Relaxed crystal structures

Li2CaGeO4 (Pmn21), relaxed in r2SCAN:
{"group": "Pmn2_1", "cell": {"a": 7.26, "b": 5.032, "c": 4.963}, "sites": [["Li", "4b", 0.2489, 0.3102, 0.99], ["Ca", "2a", 0.5, 0.7549, -0.0238], ["Ge", "2a", 0, 0.8063, 0.0016], ["O", "4b", 0.2027, 0.67, 0.8699], ["O", "2a", 0, 0.1534, 0.9411], ["O", "2a", 0.5, 0.2279, 0.8571]]}

Li2CaGeO4 (Pc), relaxed in r2SCAN:
{"group": "Pc", "cell": {"a": 5.027, "b": 5.917, "c": 8.282, "beta": 127.39}, "sites": [["Li", "2a", 0, 0.1401, 0], ["Li", "2a", 0.2614, 0.2899, 0.763], ["Ca", "2a", 0.7756, 0.3475, 0.2512], ["Ge", "2a", 0.5078, 0.1608, 0.513], ["O", "2a", 0.1713, 0.1582, 0.5264], ["O", "2a", 0.3623, 0.3342, 0.2971], ["O", "2a", 0.6079, 0.1164, 0.9928], ["O", "2a", 0.8541, 0.2846, 0.7388]]}

Li2Mg2GeO5 (P21), relaxed in r2SCAN:
{"group": "P2_1", "cell": {"a": 5.503, "b": 5.01, "c": 8.479, "beta": 108.86}, "sites": [["Li", "2a", 0.1614, 0.5, -0.0049], ["Li", "2a", 0.04, -0.0052, 0.4013], ["Mg", "2a", 0.4298, -0.0029, 0.194], ["Mg", "2a", 0.3682, 0.5037, 0.4034], ["Ge", "2a", 0.7749, 0.5075, 0.2014], ["O", "2a", 0.1708, 0.8945, 0.9811], ["O", "2a", 0.7663, 0.8584, 0.1984], ["O", "2a", 0.4662, 0.3949, 0.2011], ["O", "2a", 0.3708, 0.892, 0.3949], ["O", "2a", 0.0136, 0.3922, 0.3793]]}

Li2Mg2GeO5 (P21), relaxed in PBEsol:
{"group": "P2_1", "cell": {"a": 5.516, "b": 5.017, "c": 8.499, "beta": 108.83}, "sites": [["Li", "2a", 0.1613, 0.5, -0.005], ["Li", "2a", 0.0401, -0.0053, 0.4013], ["Mg", "2a", 0.4299, -0.0031, 0.1937], ["Mg", "2a", 0.3681, 0.5038, 0.4034], ["Ge", "2a", 0.775, 0.5075, 0.2015], ["O", "2a", 0.1699, 0.8939, 0.9812], ["O", "2a", 0.7674, 0.8596, 0.1986], ["O", "2a", 0.465, 0.3954, 0.2006], ["O", "2a", 0.3703, 0.8929, 0.3948], ["O", "2a", 0.0136, 0.3915, 0.38]]}

Na2BeGeO4 (Pc), relaxed in r2SCAN:
{"group": "Pc", "cell": {"a": 5.023, "b": 5.122, "c": 8.655, "beta": 125.74}, "sites": [["Na", "2a", 0, 0.2114, 0], ["Na", "2a", 0.2562, 0.3094, 0.7537], ["Be", "2a", 0.731, 0.3045, 0.2522], ["Ge", "2a", 0.482, 0.1928, 0.5027], ["O", "2a", 0.0863, 0.2231, 0.4484], ["O", "2a", 0.4565, 0.2749, 0.2982], ["O", "2a", 0.6049, 0.1363, 0.0573], ["O", "2a", 0.7543, 0.3845, 0.704]]}

Li2CaGeO4 (I-4), relaxed in r2SCAN:
{"group": "I-4", "cell": {"a": 4.597, "c": 9.314}, "sites": [["Ge", "2a", 0, 0, 0], ["Li", "2b", 0, 0, 0.5], ["Ca", "2c", 0, 0.5, 0.25], ["Li", "2d", 0, 0.5, 0.75], ["O", "8g", 0.2432, 0.2003, 0.1091]]}
